Relaxed structures: amorphous Sb25Ge13Se37Te25

A learned potential made each cell by melting and quenching, and DFT then relaxed it at 0 K.

A cell of the glass, with its volume free (Ge13Sb24Se36Te24), relaxed in r2SCAN+rVV10:
97
Lattice="14.5903 0 0 0 14.5903 0 0 0 14.5903" pbc="T T T"
Sb 8.655 0.946 0.046
Te 13.775 14.496 0.194
Se 11.955 5.462 0.716
Te 14.488 10.703 0.668
Se 6.438 14.334 0.758
Se 11.063 8.776 1.032
Te 3.081 13.196 1.055
Te 8.546 3.744 1.151
Se 7.138 7.834 1.407
Te 4.485 3.94 1.563
Sb 12.349 1.514 2.264
Sb 0.623 12.886 2.285
Te 9.969 0.084 2.549
Se 1.358 2.146 2.542
Te 13.935 7.678 2.555
Te 3.513 7.135 2.727
Te 8.504 11.395 2.683
Sb 3.613 0.767 2.848
Sb 9.169 6.306 2.845
Sb 13.336 4.889 2.868
Se 4.804 10.863 3.027
Ge 10.554 9.828 3.1
Ge 6.527 3.492 3.373
Sb 6.828 9.33 3.698
Ge 3.361 9.333 4.106
Se 12.313 11.079 4.104
Te 11.025 4.376 4.336
Se 13.15 0.318 4.442
Se 7.236 5.633 4.452
Se 1.393 10.727 4.515
Ge 0.756 1.244 4.638
Te 6.627 14.445 4.645
Te 1.947 5.971 4.658
Se 9.878 8.194 4.694
Ge 8.4 1.99 4.849
Sb 13.904 9.117 4.919
Se 2.424 14.175 4.943
Se 4.312 2.947 5.093
Sb 4.271 5.371 6.181
Sb 8.58 12.799 6.154
Se 4.163 8.708 6.331
Se 6.668 10.915 6.311
Se 0.89 2.68 6.492
Te 10.377 0.891 6.658
Ge 5.276 1.217 6.716
Sb 12.99 3.422 6.887
Se 14.138 5.767 7.017
Se 7.148 2.915 7.073
Sb 12.149 7.315 7.603
Sb 8.049 9.089 7.577
Sb 2.2 9.792 7.627
Te 10.41 10.593 7.785
Se 2.806 5.058 8.318
Te 3.611 12.148 8.337
Se 14.207 11.827 8.419
Se 10.421 5.529 8.592
Te 7.314 13.594 8.567
Sb 13.174 14.218 8.636
Sb 8.623 1.515 8.746
Se 13.276 2.919 9.512
Se 13.427 8.447 9.544
Se 0.84 0.484 9.599
Ge 1.472 12.785 9.664
Se 4.274 2.251 9.819
Se 6.595 5.617 9.793
Ge 4.435 4.651 10.018
Te 3.008 8.48 9.99
Te 6.826 9.926 10.03
Ge 11.563 4.355 10.276
Sb 0.684 6.833 10.49
Sb 9.398 11.622 10.46
Se 11.654 13.594 10.771
Se 5.222 13.709 11.517
Sb 6.36 7.525 11.631
Se 9.993 3.217 11.654
Se 12.557 5.858 11.849
Sb 12.894 11.399 11.754
Sb 1.72 3.276 11.928
Se 10.672 9.841 11.877
Ge 3.526 10.553 11.906
Ge 4.85 1.401 11.981
Se 3.462 5.274 12.104
Te 1.386 12.277 12.185
Se 6.842 2.51 12.59
Te 8.847 6.959 12.732
Se 8.864 13.281 12.808
Te 11.851 1.958 12.906
Te 0.284 8.084 13.002
Se 2.977 1.576 13.406
Ge 6.588 12.977 13.375
Ge 12.975 4.248 13.584
Te 2.818 8.798 13.815
Te 5.809 10.609 13.954
Se 0.646 4.034 14.185
Sb 6.355 4.639 14.175
Sb 8.723 9.362 14.395
Sb 12.154 12.126 14.497

A cell of the glass, with its volume free (Ge13Sb26Se38Te26), relaxed in r2SCAN+rVV10:
103
Lattice="14.9391 0 0 0 14.9391 0 0 0 14.9391" pbc="T T T"
Se 6.76 7.304 0.032
Ge 8.173 5.342 0.111
Te 3.501 10.436 0.14
Sb 11.773 1.002 0.472
Se 0.193 11.05 0.711
Sb 0.521 13.663 0.707
Se 5.173 14.729 0.719
Sb 7.157 11.775 0.792
Sb 12.65 10.484 1
Se 10.103 6.378 1.124
Te 2.047 1.925 1.315
Te 13.65 7.857 1.439
Ge 8.355 7.929 1.708
Se 9.185 10.153 1.658
Te 7.2 3.678 1.866
Sb 8.183 14.295 1.903
Se 10.609 13.247 1.961
Te 3.331 5.987 2.093
Ge 3.537 0.113 2.449
Sb 4.907 9.45 2.42
Se 2.349 13.021 2.527
Se 12.632 3.857 3.032
Sb 0.139 4.848 3.059
Se 5.925 11.735 3.104
Te 13.79 14.394 3.631
Sb 8.877 4.905 3.832
Se 7.66 7.289 3.883
Se 2.784 9.668 3.901
Te 12.762 10.566 3.998
Ge 2.605 7.318 4.181
Te 10.51 8.839 4.154
Se 4.852 0.839 4.322
Te 10.074 1.535 4.448
Sb 11.412 13.191 4.421
Se 0.999 2.886 4.621
Sb 12.931 2.032 4.865
Sb 4.588 4.054 5.012
Te 0.174 6.893 5.077
Se 1.516 14.712 5.544
Se 4.244 6.621 5.781
Se 4.311 12.523 5.866
Te 11.403 6.938 5.984
Te 7.239 4.272 6.112
Se 6.39 9.535 6.414
Sb 3.791 0.117 6.707
Te 0.684 10.803 6.742
Te 8.635 12.887 6.728
Te 7.111 0.464 7.037
Sb 1.062 3.926 7.05
Ge 6.307 11.78 7.038
Sb 9.89 2.082 7.205
Se 3.591 3.182 7.329
Te 12.241 4.068 7.367
Ge 4.181 8.842 7.379
Te 10.465 10.54 7.418
Sb 9.259 7.964 7.539
Sb 0.17 13.539 7.47
Se 11.79 0.237 7.613
Ge 3.107 11.383 7.865
Se 0.47 1.8 8.596
Ge 13.042 1.99 8.702
Se 2.239 13.421 9.051
Se 13.324 8.544 9.198
Se 1.627 7.125 9.327
Se 5.624 12.213 9.303
Se 5.341 8.065 9.391
Ge 6.512 14.463 9.419
Ge 0.241 10.145 9.53
Te 6.314 4.452 9.861
Te 10.104 6.894 10.039
Sb 11.747 10.346 10.129
Se 13.629 12.123 10.079
Te 4.703 0.944 10.612
Ge 3.327 8.08 10.639
Se 8.562 14.327 10.623
Te 8.265 10.088 10.736
Se 12.187 1.433 10.844
Se 13.405 5.026 10.97
Se 2.967 10.361 11.286
Sb 7.587 6.448 11.372
Sb 0.983 5.686 11.669
Sb 6.794 2.513 11.838
Ge 7.872 12.393 11.831
Sb 0.072 14.671 11.899
Ge 13.333 3.014 12.211
Se 0.132 8.063 12.52
Se 0.565 2.184 12.748
Se 5.677 12.677 12.694
Sb 5.127 10.06 12.815
Se 8.919 4.695 12.878
Te 3.829 6.767 12.855
Se 12.043 9.391 13.062
Sb 9.45 9.358 13.284
Se 1.893 13.491 13.344
Te 12.787 13.986 13.587
Te 9.664 12.168 13.671
Sb 13.074 6.859 13.765
Te 5.156 3.528 13.891
Sb 3.622 1.137 13.989
Se 12.015 3.321 14.148
Te 9.061 0.649 14.497
Se 0.397 5.182 14.475
Sb 1.731 7.47 14.882

A cell of the glass, with its volume free (Ge13Sb24Se36Te24), relaxed in r2SCAN+rVV10:
97
Lattice="14.7503 0 0 0 14.7503 0 0 0 14.7503" pbc="T T T"
Sb 9.752 12.971 0.06
Se 3.141 13.608 0.135
Te 5.066 10.154 0.389
Se 11.479 1.506 0.479
Te 0.799 5.18 0.844
Te 7.583 7.019 0.772
Te 3.427 6.26 0.868
Te 8.829 10.49 1.079
Sb 10.411 5.687 1.181
Sb 6.279 4.342 1.491
Sb 2.121 2.763 1.567
Sb 12.024 9.558 1.591
Se 8.586 3.043 1.79
Se 12.771 4.442 1.904
Te 14.539 8.142 2.023
Sb 4.172 12.332 2.059
Se 5.164 1.844 2.337
Sb 10.406 14.622 2.325
Se 0.163 1.267 2.355
Se 12.467 13.07 2.369
Se 6.42 13.637 2.625
Ge 7.533 11.602 3.056
Ge 13.043 6.356 3.281
Ge 3.711 6.096 3.459
Se 10.857 7.317 3.493
Se 6.057 9.956 3.99
Sb 1.665 9.787 4.128
Te 2.354 3.922 4.221
Te 6.166 5.576 4.2
Se 9.419 12.112 4.449
Se 0.54 13.105 4.609
Sb 4.976 2.527 4.768
Sb 0.598 0.927 4.88
Se 12.406 0.883 5.039
Se 3.035 7.748 5.029
Sb 12.748 12.904 5.046
Te 8.211 1.209 5.117
Te 3.517 0.008 5.263
Se 9.881 4.352 5.323
Te 13.862 9.696 5.388
Te 13.816 5.383 5.578
Ge 8.539 13.593 6.132
Ge 6.775 10.348 6.237
Se 2.681 10.748 6.42
Sb 11.266 6.219 6.496
Te 9.069 9.112 6.467
Se 6.552 12.618 6.987
Sb 9.393 2.706 7.262
Sb 11.875 1.12 7.594
Se 5.463 8.998 7.707
Sb 0.489 10.569 7.746
Se 10.312 13.621 7.699
Se 5.741 1.092 7.909
Te 14.314 13.317 7.905
Sb 3.212 0.626 8.086
Se 14.315 2.953 8.187
Ge 7.557 8.023 8.334
Se 0.15 6.766 8.647
Te 7.297 5.462 8.834
Te 4.586 5.636 8.793
Se 11.241 5.151 8.928
Se 3.301 12.958 8.926
Te 12.028 9.907 9.231
Sb 9.426 10.965 9.246
Ge 13.593 4.867 9.326
Sb 6.146 2.41 10.139
Sb 12.735 12.53 10.145
Se 2.652 9.079 10.225
Se 8.533 8.753 10.408
Te 8.514 0.894 10.653
Ge 3.981 7.189 10.837
Ge 0.925 7.494 10.808
Te 5.928 11.857 10.919
Sb 0.12 2.108 11.052
Te 12.261 1.001 11.263
Te 0.465 11.939 11.389
Ge 3.492 13.391 11.357
Te 4.078 1.305 11.638
Se 13.918 4.479 11.644
Se 9.775 11.969 11.744
Se 2.309 5.839 11.847
Ge 7.874 13.423 11.833
Se 13.833 8.035 12.195
Se 5.496 7.731 12.596
Sb 8.129 6.092 12.884
Sb 7.003 9.942 12.851
Te 6.366 3.885 13.115
Ge 14.544 10.12 13.145
Se 10.302 4.492 13.298
Ge 3.195 11.445 13.555
Se 0.453 1.507 13.704
Sb 13.144 14.733 13.784
Sb 8.86 2.389 14.006
Se 7.375 13.827 14.135
Te 11.246 7.849 14.24
Se 12.843 11.174 14.38
Se 1.677 9.707 14.468

A cell of the glass, with its volume free (Ge13Sb26Se38Te26), relaxed in r2SCAN+rVV10:
103
Lattice="14.9483 0 0 0 14.9483 0 0 0 14.9483" pbc="T T T"
Ge 1.082 3.896 0.055
Se 4.924 5.167 0.136
Te 12.584 7.474 0.141
Ge 3.806 0.146 0.285
Ge 13.134 11.637 0.349
Te 7.068 9.923 0.514
Te 9.133 5.689 0.623
Se 0.197 10.432 0.745
Se 2.219 13.484 0.696
Se 5.948 14.03 0.709
Se 14.341 4.949 1.268
Ge 3.146 4.056 1.396
Sb 11.409 14.373 1.649
Sb 11.638 3.373 1.841
Sb 9.433 10.791 1.833
Se 9.363 1.895 1.902
Sb 6.873 4.58 1.911
Sb 4.495 12.127 1.917
Se 13.241 1.258 2.291
Te 4.093 1.855 2.299
Sb 1.392 7.556 2.497
Se 12.616 12.205 2.588
Te 6.458 7.092 2.96
Se 3.363 9.199 3.138
Se 2.824 5.49 3.28
Sb 12.737 8.96 3.319
Te 9.923 8.458 3.364
Se 6.689 11.677 3.566
Se 3.553 13.498 3.954
Ge 9.487 1.229 4.197
Se 10.449 14.037 4.209
Se 13.272 6.773 4.661
Te 6.974 1.251 4.898
Te 0.849 1.944 4.967
Sb 2.152 10.456 5.118
Sb 13.088 0.915 5.191
Ge 5.333 12.589 5.231
Te 11.109 2.947 5.377
Sb 5.474 6.268 5.639
Te 13.392 10.495 5.61
Te 4.402 3.494 5.783
Te 7.056 9.056 6.012
Sb 1.754 4.495 6.139
Te 7.998 5.033 6.176
Sb 9.345 7.537 6.622
Ge 14.004 8.12 6.557
Se 4.294 10.897 6.602
Te 1.727 8.106 6.702
Se 1.743 13.562 6.816
Te 6.614 14.28 6.839
Sb 9.265 11.995 6.994
Se 13.637 4.768 7.317
Ge 1.126 0.921 7.543
Se 13.489 1.016 7.934
Sb 12.719 13.4 8.05
Se 10.232 14.252 8.029
Se 11.174 10.645 8.307
Ge 12.737 6.836 8.431
Te 4.752 6.458 8.81
Sb 6.085 9.105 8.767
Te 2.17 3.84 8.887
Se 0.354 10.933 8.973
Se 7.68 11.547 8.988
Sb 1.62 13.209 9.347
Ge 14.697 4.516 9.425
Sb 7.175 5.121 9.381
Te 8.538 7.771 9.387
Te 10.634 4.927 9.514
Se 5.798 2.572 10.049
Se 3.926 12.23 10.11
Se 14.415 6.698 10.304
Te 10.014 2.222 10.536
Sb 9.905 10.821 10.582
Se 13.054 13.625 10.625
Se 7.343 14.153 10.709
Se 13.548 2.952 10.863
Ge 14.068 11.468 10.911
Sb 9.965 13.74 11.113
Ge 7.57 1.501 11.186
Se 2.822 8.698 11.235
Se 12.54 9.822 11.473
Se 6.715 9.765 11.743
Ge 2.768 11.011 11.785
Te 10.965 6.249 11.939
Sb 1.545 1.782 12.159
Te 6.903 5.916 12.182
Se 0.759 12.088 12.532
Te 1.95 4.623 12.589
Sb 5.211 3.582 12.695
Sb 13.225 4.656 12.83
Se 3.908 0.79 12.907
Sb 4.784 8.604 13.036
Sb 9.181 4.136 13.156
Sb 6.728 12.021 13.505
Se 7.254 2.033 13.585
Sb 0.016 8.645 13.838
Se 3.819 10.915 13.922
Te 9.474 12.869 13.89
Te 11.643 2.549 14.02
Se 13.126 13.607 14.138
Se 0.458 1.645 14.501
Te 11.114 9.936 14.506
Se 2.046 7.388 14.914

A cell of the glass, with its volume free (Ge13Sb24Se36Te24), relaxed in r2SCAN+rVV10:
97
Lattice="14.644 0 0 0 14.644 0 0 0 14.644" pbc="T T T"
Sb 6.005 5.199 0.147
Se 9.007 7.953 0.055
Te 0.922 8.397 0.272
Se 7.167 0.144 0.434
Se 12.421 5.469 0.474
Sb 2.378 10.887 0.731
Te 10.69 11.931 0.824
Se 0.526 2.875 0.863
Se 3.585 13.976 0.989
Se 11.718 1.643 1.3
Ge 2.314 4.87 1.38
Ge 9.758 9.642 1.558
Sb 5.257 1.257 1.803
Sb 9.993 6.333 1.913
Se 14.076 13.985 1.856
Se 4.705 6.612 1.985
Se 7.075 3.861 2.21
Ge 13.614 4.197 2.439
Te 0.147 11.611 2.417
Sb 1.408 1.362 2.768
Se 11.407 8.374 2.766
Te 4.105 9.895 2.762
Se 7.75 9.89 2.81
Sb 9.801 2.132 3.01
Se 0.559 6.004 3.071
Se 3.168 3.559 3.372
Sb 5.673 5.232 3.943
Se 6.734 13.361 3.875
Se 11.05 4.165 4.178
Sb 8.779 11.824 4.212
Te 8.057 6.967 4.419
Te 14.058 2.12 4.688
Te 10.712 0.128 4.803
Se 0.869 9.694 5.028
Ge 3.166 10.624 5.012
Ge 1.453 4.615 5.057
Se 3.099 13.02 5.086
Ge 9.141 4.831 5.482
Se 7.743 2.855 5.646
Se 2.949 6.546 6.049
Se 13.598 6.581 6.023
Sb 5.445 13.781 6.091
Se 3.168 2.021 6.274
Se 8.271 10.598 6.44
Sb 13.873 11.964 6.35
Ge 0.992 7.759 6.467
Sb 0.883 0.57 6.627
Ge 9.414 1.438 6.662
Te 4.42 9.539 7.017
Ge 6.198 11.443 7.285
Te 12.531 14.313 7.684
Se 12.444 10.33 7.779
Se 8.294 14.316 7.831
Te 9.93 5.355 7.904
Te 11.146 2.836 8.101
Te 1.378 12.116 8.145
Sb 12.827 7.141 8.485
Ge 3.321 1.87 8.626
Se 0.712 8.146 8.838
Se 8.693 8.482 8.993
Sb 6.775 1.355 9.128
Te 0.761 1.847 9.226
Se 13.671 4.852 9.398
Sb 2.519 5.393 9.387
Te 4.484 14.333 9.446
Se 4.501 3.664 9.546
Sb 9.309 10.999 9.547
Se 6.738 11.724 9.649
Sb 14.106 10.685 9.822
Te 4.318 7.443 9.904
Te 12.988 13.491 10.335
Ge 1.066 14.099 10.699
Se 7.078 5.292 11.061
Se 10.649 6.104 11.39
Sb 8.416 7.529 11.424
Te 10.027 14.498 11.39
Sb 9.257 3.865 11.467
Se 13.224 8.402 11.541
Te 3.37 11.13 11.637
Te 7.508 0.966 11.826
Sb 13.588 5.4 11.967
Se 9.872 10.476 12.034
Sb 2.382 8.198 12.063
Sb 5.709 9.67 12.109
Te 12.452 2.689 12.167
Te 1.878 5.138 12.217
Se 1.108 0.56 12.94
Te 0.056 11.748 13.113
Ge 9.012 12.477 13.259
Sb 5.272 13.596 13.632
Se 4.371 8.037 13.763
Sb 13.544 14.229 13.81
Sb 13.096 9.486 13.88
Se 9.061 3.796 14.129
Te 4.267 2.962 14.329
Ge 11.38 3.418 14.381
Te 6.472 11.134 14.404

A cell of the glass, with its volume free (Ge13Sb26Se38Te26), relaxed in r2SCAN+rVV10:
103
Lattice="14.9753 0 0 0 14.9753 0 0 0 14.9753" pbc="T T T"
Sb 11.045 4.756 0.175
Ge 4.814 1.057 0.394
Ge 7.482 6.001 0.383
Se 11.982 9.704 0.51
Ge 5.891 12.847 0.543
Te 0.901 4.028 0.617
Se 6.95 0.116 0.747
Te 1.439 10.068 0.696
Se 7.923 11.309 0.734
Te 2.635 14.655 0.966
Te 13.569 2.609 1.175
Te 5.929 7.901 1.219
Sb 12.959 12.066 1.21
Se 10.728 13.382 1.21
Se 4.69 3.042 1.74
Te 8.19 4.196 2.15
Se 11.883 6.103 2.257
Sb 2.455 7.8 2.292
Sb 2.327 2.702 2.742
Se 4.796 12.639 2.769
Se 9.336 8.81 2.926
Ge 7.168 10.129 2.939
Se 0.072 7.19 3.129
Se 13.941 14.805 3.417
Ge 10.196 5.11 3.602
Se 12.356 11.29 3.705
Se 8.45 12.19 3.952
Sb 0.578 10.551 4.21
Ge 6.429 13.463 4.213
Se 7.131 0.722 4.334
Te 11.117 2.722 4.281
Te 2.978 5.039 4.309
Sb 11.783 13.685 4.446
Te 3.062 9.211 4.664
Sb 5.543 4.05 5.014
Sb 13.714 3.516 5.21
Ge 8.987 8.326 5.163
Se 1.816 12.639 5.151
Ge 0.175 14.328 5.4
Se 13.081 5.952 5.716
Se 9.594 6.081 5.698
Sb 0.523 7.033 5.739
Se 6.799 8.972 5.792
Se 1.401 1.235 6.02
Te 14.08 9.425 6.427
Se 5.587 12.925 6.411
Se 10.396 9.841 6.5
Sb 7.89 11.383 6.559
Sb 7.213 0.305 7.002
Te 13.202 13.514 7.008
Te 4.61 2.23 7.057
Te 6.015 5.954 7.143
Se 9.435 13.759 7.112
Te 8.759 2.882 7.286
Sb 11.176 0.902 7.495
Se 13.132 2.975 7.735
Ge 6.445 3.654 8.303
Se 1.506 4.16 8.343
Sb 2.521 13.415 8.605
Sb 0.382 1.786 8.655
Ge 9.812 9.447 8.843
Se 13.105 7.078 9.033
Te 1.876 7.673 9.062
Se 9.311 7.179 9.165
Ge 14.075 9.297 9.465
Te 7.691 10.719 9.633
Sb 4.042 6.038 9.838
Se 11.761 10.547 9.766
Te 3.389 0.797 9.92
Se 4.116 11.931 9.974
Se 10.968 4.382 10.224
Ge 9.297 12.904 10.174
Te 11.283 0.55 10.321
Te 0.237 13.16 10.308
Te 7.159 14.577 10.322
Sb 0.379 5.334 10.4
Ge 8.738 1.81 10.47
Se 6.086 3.394 10.643
Sb 11.332 6.861 10.918
Se 5.245 8.014 11.082
Se 14.712 2.703 11.22
Sb 3.099 9.339 11.609
Sb 4.472 13.911 11.855
Sb 7.918 4.834 12.041
Sb 12.172 2.942 12.06
Te 2.664 4.998 12.235
Se 14.176 9.5 12.4
Sb 11.604 10.329 12.717
Se 9.141 12.243 12.7
Te 1.545 13.338 12.759
Se 12.793 12.634 13.042
Se 4.332 1.644 13.13
Te 8.962 2.473 13.15
Te 13.106 5.561 13.354
Te 4.534 10.972 13.585
Sb 10.7 14.093 13.632
Sb 1.494 1.144 13.721
Te 2.228 7.387 13.678
Se 6.027 4.937 13.823
Sb 6.896 9.52 14.051
Se 9.426 6.732 14.178
Se 13.831 0.597 14.565
Sb 14.284 8.358 14.754
